Trigonal RbLi2ScAs2 from first principles

RbLi2ScAs2 was modelled from RbLi2ScSb2 (P-3m1; itself a constructed crystal) by replacing Sb by As.

Method
We optimised the atoms and lattice with plane-wave HSE06 in VASP, keeping the symmetry. For comparison we relaxed it with r2SCAN (VASP) and the machine-learned potential MACE-MPA-0.

Computing times, on virtual CPUs of a shared Intel Xeon server
Method | k-points | One run
HSE06 (VASP) | 5×5×3 | not given
r2SCAN (VASP) | 6×6×3 | not given
rSCAN (GPAW) | 6×6×3 | 88 s on 2 CPUs
HSE03 (VASP) | 4×4×2 | not given
MACE-MPA-0 | n/a | under 1 s on 1 CPU
One run is the wall time to compute the 6-atom cell from scratch, at fixed geometry with those k-points, plus any analysis of its bands, orbitals and charges, which differs between methods. Semilocal runs correct the energies, forces and stresses of HSE06 (VASP) for a coarse k-mesh, and a single run's time leaves them out.

Structure
data_RbLi2ScAs2
_symmetry_space_group_name_H-M 'P-3m1'
_symmetry_Int_Tables_number 164
_cell_length_a 4.273
_cell_length_b 4.273
_cell_length_c 8.51
_cell_angle_alpha 90
_cell_angle_beta 90
_cell_angle_gamma 120
loop_
_atom_site_label
_atom_site_fract_x
_atom_site_fract_y
_atom_site_fract_z
Li1 0.3333 0.6667 0.3101
Sc1 0 0 0.5
Rb1 0 0 0
As1 0.6667 0.3333 0.3228

Stability
At 0 K, PBEsol in the program VASP finds a vibration that is very soft or unstable, though PBEsol in the program ABINIT finds no imaginary vibration at the zone centre.

Properties
Property | HSE06 | r2SCAN | MACE-MPA-0
Band gap (eV) | 1.48 | 1.11 | n/a
Formation energy (eV/atom) | −0.946 | −0.985 | −0.811
Volume per atom (Å³) | 22.43 | 22.50 | 23.44
Bulk modulus (GPa) | n/a | n/a | 34
Harmonic-mean hole mass (m_e) | n/a | 0.52 | n/a
Shear modulus (GPa) | n/a | n/a | 20

In HSE06 the gap is indirect; the valence edge is mainly As p. All-electron LDA in the program FLEUR disagrees on the harmonic-mean hole mass, giving 0.20 m_e. Local-orbital LDA in the program SIESTA disagrees on the band gap, giving 0.67 eV.